Relaxed structures from a DFT study of Pd on Ru's site at the I1 stacking fault on (0001) in Ru (P63/mmc)

They can include metastable forms and reference structures, such as a clean host or a free molecule. Learned potentials proposed many of the starting structures, and made any amorphous part.

A guest at one site (PdRu131), relaxed in r2SCAN:
132
Lattice="8.1128 -4.6839 0 0 9.3679 0 -1.3521 0.7807 23.4827" pbc="T T T"
Ru 6.769 -3.908 2.106
Ru 2.711 -1.565 2.105
Ru 5.416 -1.566 2.106
Ru 1.359 0.776 2.113
Ru 4.063 0.776 2.105
Ru 6.768 0.776 2.108
Ru 0.009 3.118 2.106
Ru 2.712 3.118 2.104
Ru 5.416 3.118 2.107
Ru 1.36 5.461 2.107
Ru 4.064 5.46 2.108
Ru 0.008 7.803 2.104
Ru 4.063 -2.345 4.245
Ru 6.767 -2.345 4.248
Ru 2.712 -0.004 4.244
Ru 5.415 -0.004 4.245
Ru 1.359 2.34 4.244
Ru 4.063 2.339 4.25
Ru 6.767 2.338 4.244
Ru 0.007 4.68 4.244
Ru 2.711 4.68 4.244
Ru 5.415 4.68 4.244
Ru 1.358 7.021 4.25
Ru 0.005 9.363 4.244
Ru 2.713 -1.565 6.374
Ru 5.416 -1.566 6.38
Ru 1.359 0.777 6.372
Ru 4.063 0.775 6.374
Ru 6.767 0.777 6.378
Ru 0.008 3.12 6.374
Ru 2.709 3.12 6.374
Ru 5.413 3.118 6.382
Ru 1.359 5.463 6.382
Ru 4.063 5.461 6.378
Ru 6.767 5.459 6.374
Ru 0.004 7.803 6.374
Ru 4.062 -2.346 8.482
Ru 6.77 -2.347 8.489
Ru 2.712 -0.005 8.465
Ru 5.415 -0.003 8.482
Ru 1.357 2.343 8.465
Ru 4.056 2.337 8.489
Ru 6.764 2.338 8.482
Ru 0.004 4.682 8.481
Ru 2.71 4.683 8.482
Ru 5.412 4.681 8.481
Ru 1.356 7.028 8.489
Ru 0.002 9.363 8.465
Ru 5.409 -1.561 10.656
Pd 1.352 0.781 10.656
Ru 4.101 0.781 10.658
Ru 6.76 0.779 10.656
Ru 5.409 3.123 10.656
Ru -0.022 3.162 10.655
Ru 2.728 3.164 10.656
Ru 1.352 5.465 10.656
Ru 4.057 5.466 10.656
Ru 6.716 5.464 10.655
Ru -0.024 7.766 10.656
Ru 2.726 7.768 10.658
Ru 5.402 -3.119 12.831
Ru 4.047 -0.775 12.823
Ru 6.755 -0.777 12.831
Ru -0.008 1.566 12.848
Ru 2.703 1.566 12.847
Ru 5.405 1.564 12.832
Ru 1.348 3.901 12.823
Ru 4.053 3.908 12.831
Ru 6.761 3.908 12.823
Ru -0.006 6.246 12.831
Ru 2.7 6.247 12.832
Ru 1.347 8.586 12.847
Ru 6.754 -3.898 14.939
Ru 5.401 -1.557 14.933
Ru 1.345 0.785 14.941
Ru 4.05 0.786 14.939
Ru 6.754 0.784 14.935
Ru -0.008 3.126 14.939
Ru 2.7 3.126 14.939
Ru 5.404 3.127 14.931
Ru 1.346 5.466 14.931
Ru 4.05 5.468 14.935
Ru -0.005 7.809 14.939
Ru 2.696 7.809 14.939
Ru 5.402 -3.119 17.068
Ru 4.05 -0.777 17.065
Ru 6.754 -0.777 17.068
Ru -0.008 1.566 17.069
Ru 2.699 1.567 17.069
Ru 5.402 1.565 17.069
Ru 1.346 3.908 17.063
Ru 4.05 3.907 17.068
Ru 6.754 3.906 17.063
Ru -0.007 6.249 17.068
Ru 2.697 6.249 17.069
Ru 1.345 8.589 17.069
Ru 6.754 -3.899 19.208
Ru 2.696 -1.556 19.207
Ru 5.401 -1.557 19.207
Ru 1.345 0.785 19.199
Ru 4.048 0.786 19.207
Ru 6.753 0.785 19.205
Ru -0.007 3.126 19.208
Ru 2.696 3.127 19.209
Ru 5.401 3.127 19.206
Ru 1.345 5.469 19.206
Ru 4.049 5.469 19.205
Ru -0.007 7.811 19.209
Ru 5.406 -3.121 21.333
Ru 1.35 -0.78 21.337
Ru 4.054 -0.779 21.333
Ru 6.758 -0.779 21.333
Ru -0.002 1.562 21.339
Ru 2.702 1.563 21.337
Ru 5.406 1.562 21.335
Ru 1.35 3.905 21.333
Ru 4.054 3.905 21.334
Ru 6.758 3.904 21.333
Ru -0.003 6.247 21.334
Ru 2.702 6.247 21.335
Ru 2.707 -1.563 23.462
Ru 5.411 -1.563 23.462
Ru -1.35 0.779 23.459
Ru 1.354 0.78 23.457
Ru 4.059 0.779 23.462
Ru 0.003 3.122 23.459
Ru 2.706 3.121 23.463
Ru 5.411 3.121 23.462
Ru -1.35 5.463 23.461
Ru 1.355 5.463 23.462
Ru 4.059 5.463 23.461
Ru 0.002 7.805 23.463

A guest at one site (PdRu131), relaxed in r2SCAN:
132
Lattice="8.1128 -4.6839 0 0 9.3679 0 -1.3521 0.7807 23.4827" pbc="T T T"
Ru 6.769 -3.908 2.112
Ru 2.712 -1.566 2.104
Ru 5.417 -1.566 2.105
Ru 1.359 0.775 2.106
Ru 4.064 0.776 2.112
Ru 6.769 0.776 2.105
Ru 0.007 3.118 2.105
Ru 2.712 3.119 2.106
Ru 5.416 3.118 2.104
Ru 1.361 5.46 2.112
Ru 4.064 5.46 2.105
Ru 0.008 7.802 2.105
Ru 4.063 -2.346 4.245
Ru 6.766 -2.344 4.242
Ru 2.71 -0.007 4.242
Ru 5.414 -0.003 4.247
Ru 1.359 2.338 4.245
Ru 4.066 2.341 4.242
Ru 6.767 2.338 4.245
Ru 0.004 4.681 4.242
Ru 2.714 4.681 4.241
Ru 5.417 4.681 4.248
Ru 1.359 7.02 4.248
Ru 0.007 9.361 4.241
Ru 1.359 0.769 6.348
Ru 0 3.122 6.346
Ru 2.718 3.123 6.348
Ru 6.772 -3.904 6.379
Ru 5.412 -1.565 6.375
Ru 4.057 0.78 6.38
Ru 6.765 0.78 6.375
Ru 5.419 3.119 6.375
Ru 1.359 5.455 6.379
Ru 4.065 5.464 6.375
Ru 0.005 7.799 6.375
Ru 2.713 7.8 6.375
Ru 4.061 -2.344 8.485
Ru 6.749 -2.342 8.485
Ru 2.714 -0.02 8.486
Ru 5.413 -0.002 8.483
Pd 1.357 2.339 8.515
Ru 4.079 2.343 8.486
Ru 6.765 2.339 8.485
Ru -0.006 4.694 8.485
Ru 2.721 4.695 8.484
Ru 5.415 4.682 8.484
Ru 1.357 7.022 8.484
Ru -0.001 9.348 8.484
Ru 6.768 -3.902 10.648
Ru 4.053 0.783 10.648
Ru 1.355 5.458 10.648
Ru 2.698 -1.557 10.663
Ru 5.416 -1.554 10.662
Ru 1.348 0.732 10.697
Ru 6.758 0.771 10.662
Ru -0.037 3.144 10.698
Ru 5.402 3.126 10.663
Ru 2.745 3.15 10.697
Ru 4.054 5.456 10.662
Ru 0.006 7.813 10.662
Ru 1.347 -0.779 12.823
Ru 4.054 -0.778 12.83
Ru 6.755 -0.777 12.822
Ru -0.006 1.563 12.828
Ru 2.7 1.564 12.827
Ru 5.405 1.562 12.83
Ru 1.348 3.908 12.828
Ru 4.052 3.906 12.823
Ru 6.754 3.907 12.83
Ru -0.003 6.25 12.83
Ru 2.698 6.249 12.83
Ru 5.403 6.246 12.83
Ru 6.754 -3.899 14.93
Ru 2.698 -1.557 14.938
Ru 5.403 -1.56 14.935
Ru 1.347 0.787 14.936
Ru 4.049 0.785 14.931
Ru 6.756 0.785 14.935
Ru -0.007 3.127 14.939
Ru 2.696 3.124 14.936
Ru 5.401 3.126 14.938
Ru 1.345 5.468 14.93
Ru 4.049 5.469 14.937
Ru -0.008 7.81 14.937
Ru 5.402 -3.119 17.071
Ru 1.345 -0.777 17.064
Ru 4.051 -0.776 17.068
Ru 6.755 -0.777 17.064
Ru -0.007 1.565 17.068
Ru 2.698 1.565 17.071
Ru 5.402 1.564 17.068
Ru 1.345 3.907 17.068
Ru 4.049 3.908 17.064
Ru 6.753 3.908 17.069
Ru -0.006 6.249 17.071
Ru 2.696 6.249 17.069
Ru 6.753 -3.899 19.203
Ru 2.697 -1.556 19.206
Ru 5.401 -1.557 19.205
Ru 1.344 0.785 19.206
Ru 4.049 0.785 19.203
Ru 6.753 0.785 19.205
Ru -0.008 3.127 19.212
Ru 2.696 3.127 19.206
Ru 5.4 3.127 19.206
Ru 1.344 5.469 19.203
Ru 4.048 5.469 19.206
Ru -0.008 7.812 19.206
Ru 5.407 -3.122 21.335
Ru 1.35 -0.779 21.331
Ru 4.054 -0.779 21.334
Ru 6.758 -0.779 21.328
Ru -0.003 1.562 21.331
Ru 2.703 1.562 21.335
Ru 5.406 1.563 21.334
Ru 1.351 3.906 21.331
Ru 4.054 3.904 21.331
Ru 6.758 3.905 21.334
Ru -0.002 6.246 21.335
Ru 2.701 6.247 21.334
Ru 2.706 -1.562 23.461
Ru 5.412 -1.562 23.457
Ru -1.349 0.78 23.456
Ru 1.353 0.78 23.459
Ru 4.058 0.78 23.46
Ru 0.003 3.121 23.466
Ru 2.705 3.122 23.459
Ru 5.411 3.121 23.461
Ru -1.349 5.462 23.457
Ru 1.354 5.462 23.456
Ru 4.059 5.463 23.461
Ru 0.003 7.805 23.461

A guest at one site (PdRu131), relaxed in r2SCAN:
132
Lattice="8.1128 -4.6839 0 0 9.3679 0 -1.3521 0.7807 23.4827" pbc="T T T"
Ru 2.715 -1.567 2.106
Ru 5.418 -1.566 2.108
Ru 1.359 0.776 2.106
Ru 4.067 0.774 2.106
Ru 6.769 0.776 2.104
Ru 0.007 3.122 2.106
Ru 2.712 3.121 2.105
Ru 5.414 3.117 2.108
Ru 1.36 5.463 2.108
Ru 4.064 5.46 2.104
Ru 6.765 5.459 2.106
Ru 0.005 7.801 2.105
Ru 4.066 -2.348 4.243
Ru 6.77 -2.347 4.25
Ru 2.721 -0.01 4.213
Ru 5.419 -0.005 4.243
Ru 1.358 2.349 4.213
Ru 6.764 2.335 4.243
Ru 0.006 4.684 4.243
Ru 2.712 4.684 4.243
Ru 5.411 4.679 4.243
Ru -0.003 9.359 4.213
Ru 4.06 2.337 4.25
Ru 1.358 7.025 4.25
Ru 5.414 -1.565 6.381
Pd 1.358 0.777 6.368
Ru 4.082 0.773 6.381
Ru 6.767 0.777 6.379
Ru 0.001 3.137 6.38
Ru 2.717 3.137 6.381
Ru 5.416 3.119 6.381
Ru 1.359 5.46 6.381
Ru 4.063 5.461 6.379
Ru 6.749 5.456 6.38
Ru -0.006 7.788 6.381
Ru 2.724 7.788 6.381
Ru 4.066 -2.347 8.491
Ru 6.766 -2.345 8.482
Ru 2.712 -0.005 8.518
Ru 5.418 -0.005 8.491
Ru 1.358 2.343 8.516
Ru 4.061 2.339 8.482
Ru 6.762 2.336 8.49
Ru 0.005 4.686 8.491
Ru 2.71 4.685 8.49
Ru 5.409 4.679 8.491
Ru 1.357 7.023 8.482
Ru 0.002 9.363 8.516
Ru 2.711 -1.555 10.655
Ru 5.407 -1.56 10.658
Ru 1.354 0.78 10.667
Ru 4.054 0.772 10.655
Ru 6.762 0.78 10.66
Ru 0.007 3.129 10.656
Ru 2.697 3.126 10.657
Ru 5.412 3.126 10.657
Ru 1.351 5.46 10.657
Ru 4.058 5.464 10.66
Ru 6.759 5.455 10.656
Ru -0.006 7.811 10.657
Ru 5.403 -3.119 12.83
Ru 4.052 -0.778 12.829
Ru 6.755 -0.778 12.83
Ru -0.009 1.566 12.83
Ru 2.703 1.567 12.83
Ru 5.404 1.565 12.831
Ru 1.348 3.906 12.828
Ru 4.053 3.906 12.83
Ru 6.756 3.906 12.828
Ru -0.004 6.247 12.83
Ru 2.699 6.247 12.831
Ru 1.347 8.586 12.83
Ru 6.755 -3.898 14.934
Ru 2.697 -1.558 14.934
Ru 5.403 -1.558 14.937
Ru 1.345 0.785 14.932
Ru 4.05 0.785 14.934
Ru 6.754 0.785 14.936
Ru -0.007 3.125 14.934
Ru 2.698 3.126 14.936
Ru 5.401 3.126 14.936
Ru 1.346 5.469 14.936
Ru 4.05 5.468 14.936
Ru -0.007 7.81 14.936
Ru 5.402 -3.119 17.066
Ru 1.345 -0.776 17.067
Ru 4.049 -0.777 17.065
Ru 6.754 -0.777 17.066
Ru -0.006 1.565 17.072
Ru 2.697 1.565 17.067
Ru 5.402 1.565 17.066
Ru 1.345 3.907 17.066
Ru 4.049 3.907 17.066
Ru 6.754 3.907 17.066
Ru -0.007 6.249 17.066
Ru 2.698 6.249 17.066
Ru 6.753 -3.899 19.203
Ru 2.696 -1.556 19.204
Ru 5.401 -1.557 19.206
Ru 1.345 0.785 19.203
Ru 4.048 0.785 19.204
Ru 6.753 0.785 19.205
Ru -0.008 3.127 19.203
Ru 2.697 3.127 19.206
Ru 5.4 3.127 19.205
Ru 1.344 5.469 19.205
Ru 4.049 5.469 19.205
Ru -0.007 7.811 19.206
Ru 5.407 -3.122 21.33
Ru 1.35 -0.778 21.331
Ru 4.055 -0.78 21.332
Ru 6.759 -0.779 21.33
Ru -0.003 1.563 21.336
Ru 2.701 1.562 21.331
Ru 5.406 1.563 21.333
Ru 1.349 3.905 21.33
Ru 4.053 3.905 21.333
Ru 6.758 3.905 21.33
Ru -0.003 6.247 21.333
Ru 2.702 6.247 21.333
Ru 2.707 -1.562 23.459
Ru 5.412 -1.563 23.461
Ru -1.351 0.779 23.459
Ru 1.355 0.779 23.459
Ru 4.058 0.779 23.459
Ru 0.002 3.122 23.459
Ru 2.706 3.121 23.462
Ru 5.411 3.121 23.46
Ru -1.35 5.463 23.46
Ru 1.354 5.463 23.46
Ru 4.059 5.463 23.46
Ru 0.002 7.806 23.462

A guest at one site (PdRu131), relaxed in r2SCAN:
132
Lattice="8.1128 -4.6839 0 0 9.3679 0 -1.3521 0.7807 23.4827" pbc="T T T"
Ru 5.416 -1.566 2.107
Pd 1.361 0.776 2.112
Ru 4.084 0.773 2.108
Ru 6.769 0.776 2.108
Ru 0.001 3.136 2.107
Ru 2.719 3.137 2.108
Ru 5.417 3.118 2.108
Ru 1.36 5.46 2.108
Ru 4.064 5.46 2.108
Ru 6.75 5.457 2.107
Ru -0.005 7.786 2.108
Ru 2.725 7.787 2.108
Ru 6.771 -2.348 4.244
Ru 4.06 2.337 4.245
Ru 1.358 7.026 4.245
Ru 4.066 -2.348 4.252
Ru 2.72 -0.009 4.281
Ru 5.418 -0.005 4.252
Ru 1.359 2.349 4.28
Ru 6.765 2.336 4.251
Ru 0.006 4.683 4.252
Ru 2.712 4.683 4.251
Ru 5.412 4.679 4.252
Ru -0.003 9.359 4.28
Ru 5.417 -1.566 6.379
Ru 1.358 0.777 6.384
Ru 4.066 0.776 6.384
Ru 6.767 0.777 6.382
Ru 0.006 3.121 6.384
Ru 2.712 3.121 6.385
Ru 5.413 3.117 6.379
Ru 1.359 5.463 6.379
Ru 4.063 5.461 6.382
Ru 6.765 5.46 6.384
Ru 0.005 7.801 6.385
Ru 2.712 7.801 6.384
Ru 4.061 -2.344 8.488
Ru 6.766 -2.345 8.486
Ru 2.709 -0.003 8.489
Ru 5.413 -0.003 8.488
Ru 1.357 2.34 8.49
Ru 4.061 2.34 8.486
Ru 6.765 2.339 8.488
Ru 0.005 4.682 8.489
Ru 2.709 4.682 8.488
Ru 5.413 4.681 8.489
Ru 1.357 7.023 8.486
Ru 0.004 9.364 8.49
Ru 2.704 -1.559 10.66
Ru 5.411 -1.563 10.659
Ru 1.352 0.781 10.653
Ru 4.054 0.78 10.66
Ru 6.761 0.781 10.657
Ru 0.001 3.124 10.66
Ru 2.703 3.122 10.662
Ru 5.408 3.123 10.658
Ru 1.351 5.465 10.658
Ru 4.056 5.465 10.657
Ru 6.76 5.463 10.66
Ru 0 7.808 10.662
Ru 5.403 -3.12 12.827
Ru 1.347 -0.778 12.828
Ru 4.052 -0.778 12.826
Ru 6.756 -0.778 12.827
Ru -0.004 1.564 12.831
Ru 2.699 1.565 12.828
Ru 5.404 1.564 12.827
Ru 1.348 3.906 12.826
Ru 4.051 3.907 12.827
Ru 6.756 3.906 12.826
Ru -0.006 6.248 12.827
Ru 2.7 6.248 12.827
Ru 6.754 -3.9 14.93
Ru 2.697 -1.558 14.933
Ru 5.402 -1.557 14.934
Ru 1.345 0.785 14.93
Ru 4.05 0.785 14.933
Ru 6.754 0.785 14.933
Ru -0.006 3.126 14.93
Ru 2.698 3.126 14.934
Ru 5.402 3.126 14.932
Ru 1.346 5.469 14.932
Ru 4.05 5.468 14.933
Ru -0.006 7.81 14.934
Ru 5.403 -3.12 17.062
Ru 1.345 -0.775 17.062
Ru 4.05 -0.777 17.063
Ru 6.755 -0.777 17.062
Ru -0.007 1.565 17.07
Ru 2.696 1.564 17.062
Ru 5.402 1.565 17.065
Ru 1.345 3.907 17.061
Ru 4.049 3.907 17.065
Ru 6.754 3.908 17.061
Ru -0.007 6.25 17.065
Ru 2.698 6.249 17.065
Ru 2.697 -1.557 19.202
Ru 5.401 -1.557 19.206
Ru 1.345 0.785 19.202
Ru 4.049 0.785 19.202
Ru 6.753 0.785 19.202
Ru -0.008 3.128 19.202
Ru 2.696 3.127 19.207
Ru 5.401 3.127 19.202
Ru 1.345 5.469 19.202
Ru 4.049 5.469 19.202
Ru 6.752 5.468 19.202
Ru -0.008 7.812 19.207
Ru 1.352 -0.781 21.33
Ru 4.055 -0.78 21.334
Ru 6.758 -0.776 21.329
Ru -0.002 1.563 21.33
Ru 2.704 1.561 21.33
Ru 5.406 1.563 21.331
Ru 1.35 3.907 21.329
Ru 4.052 3.903 21.335
Ru 6.756 3.903 21.329
Ru -0.002 6.249 21.335
Ru 2.702 6.246 21.331
Ru 5.403 6.245 21.329
Ru 1.362 0.775 23.429
Ru 0.002 3.131 23.429
Ru 6.755 5.459 23.429
Ru 5.414 -1.565 23.463
Ru 4.062 0.779 23.458
Ru 2.703 3.119 23.464
Ru 5.408 3.118 23.458
Ru -1.351 5.467 23.457
Ru 1.356 5.467 23.458
Ru 4.055 5.462 23.457
Ru 0.002 7.81 23.464
Ru 2.709 7.803 23.458

A guest at one site (PdRu131), relaxed in r2SCAN:
132
Lattice="8.1128 -4.6839 0 0 9.3679 0 -1.3521 0.7807 23.4827" pbc="T T T"
Ru 6.76 -3.903 2.14
Ru 2.709 -1.564 2.105
Ru 5.413 -1.564 2.112
Ru 1.368 0.781 2.141
Ru 4.068 0.777 2.112
Ru 6.767 0.773 2.112
Ru 0.007 3.115 2.105
Ru 2.714 3.121 2.112
Ru 5.419 3.12 2.105
Ru 1.36 5.456 2.112
Ru 4.061 5.462 2.112
Ru 0.008 7.793 2.141
Ru 4.062 -2.345 4.248
Ru 5.414 -0.004 4.25
Ru 4.064 2.339 4.246
Ru 0.006 4.679 4.246
Ru 2.71 4.681 4.25
Ru 6.764 -2.344 4.25
Ru 0.006 -0.004 4.25
Ru 2.713 -0.002 4.251
Ru 1.361 2.34 4.251
Ru 6.767 2.335 4.251
Ru 5.412 4.682 4.25
Ru 1.358 7.019 4.251
Ru 6.766 -3.906 6.382
Ru 2.711 -1.565 6.38
Ru 5.415 -1.565 6.382
Ru 1.359 0.778 6.382
Ru 4.063 0.777 6.382
Ru 6.767 0.777 6.382
Ru 0.006 3.119 6.379
Ru 2.71 3.119 6.382
Ru 5.415 3.119 6.379
Ru 1.359 5.461 6.382
Ru 4.063 5.46 6.382
Ru 0.006 7.802 6.382
Ru 4.061 -2.344 8.488
Ru 6.765 -2.346 8.489
Ru 0.005 -0.003 8.483
Ru 2.708 -0.002 8.489
Ru 5.413 -0.003 8.488
Ru 1.357 2.339 8.49
Ru 4.062 2.34 8.488
Ru 6.766 2.339 8.49
Ru 0.005 4.681 8.488
Ru 2.709 4.681 8.488
Ru 5.414 4.682 8.489
Ru 1.355 7.023 8.489
Ru 6.758 -3.902 10.666
Ru 2.707 -1.563 10.655
Ru 5.407 -1.565 10.657
Ru 1.354 0.785 10.659
Ru 4.055 0.781 10.656
Ru 6.762 0.785 10.656
Ru 0.002 3.121 10.656
Ru 2.701 3.12 10.656
Ru 5.411 3.121 10.656
Ru 1.351 5.466 10.656
Ru 4.059 5.467 10.657
Ru -0.003 7.803 10.659
Ru 5.405 -3.12 12.824
Ru 1.348 -0.778 12.827
Ru 4.052 -0.778 12.827
Ru 6.756 -0.777 12.827
Ru -0.004 1.564 12.825
Ru 2.7 1.564 12.826
Ru 5.403 1.563 12.827
Ru 1.348 3.907 12.827
Ru 4.051 3.905 12.827
Ru 6.756 3.905 12.825
Ru -0.005 6.248 12.826
Ru 2.7 6.248 12.827
Ru 6.754 -3.9 14.936
Ru 2.698 -1.557 14.932
Ru 5.403 -1.558 14.929
Ru 1.345 0.784 14.93
Ru 4.05 0.784 14.933
Ru 6.755 0.784 14.932
Ru -0.006 3.126 14.929
Ru 2.699 3.127 14.932
Ru 5.403 3.126 14.929
Ru 1.346 5.468 14.933
Ru 4.051 5.468 14.929
Ru -0.006 7.811 14.93
Ru 5.402 -3.119 17.063
Ru 1.346 -0.777 17.067
Ru 4.05 -0.777 17.063
Ru 6.755 -0.778 17.067
Ru -0.005 1.566 17.063
Ru 2.698 1.565 17.063
Ru 5.402 1.565 17.063
Ru 1.346 3.907 17.063
Ru 4.051 3.907 17.067
Ru 6.754 3.905 17.063
Ru -0.006 6.249 17.063
Ru 2.698 6.249 17.063
Ru 6.754 -3.899 19.201
Ru 2.695 -1.556 19.205
Ru 5.399 -1.555 19.202
Ru 1.347 0.786 19.202
Ru 4.049 0.785 19.202
Ru 6.753 0.783 19.206
Ru -0.005 3.129 19.201
Ru 2.698 3.128 19.206
Ru 5.401 3.124 19.201
Ru 1.345 5.469 19.202
Ru 4.047 5.47 19.202
Ru -0.007 7.808 19.202
Ru 5.398 -3.116 21.301
Ru 1.346 -0.777 21.337
Ru 4.051 -0.777 21.33
Ru 6.759 -0.783 21.336
Ru 0.006 1.568 21.302
Ru 2.706 1.564 21.329
Ru 5.405 1.559 21.329
Ru 1.353 3.908 21.329
Ru 4.057 3.906 21.336
Ru 6.758 3.895 21.302
Ru -0.001 6.243 21.329
Ru 2.698 6.248 21.33
Ru 2.707 -1.563 23.462
Ru 5.398 -1.547 23.461
Pd -1.35 0.779 23.461
Ru 1.373 0.784 23.462
Ru 4.058 0.779 23.462
Ru 0.015 3.137 23.462
Ru 2.706 3.121 23.462
Ru 5.404 3.102 23.462
Ru -1.35 5.464 23.462
Ru 1.354 5.464 23.462
Ru 4.039 5.467 23.461
Ru 0.008 7.786 23.462
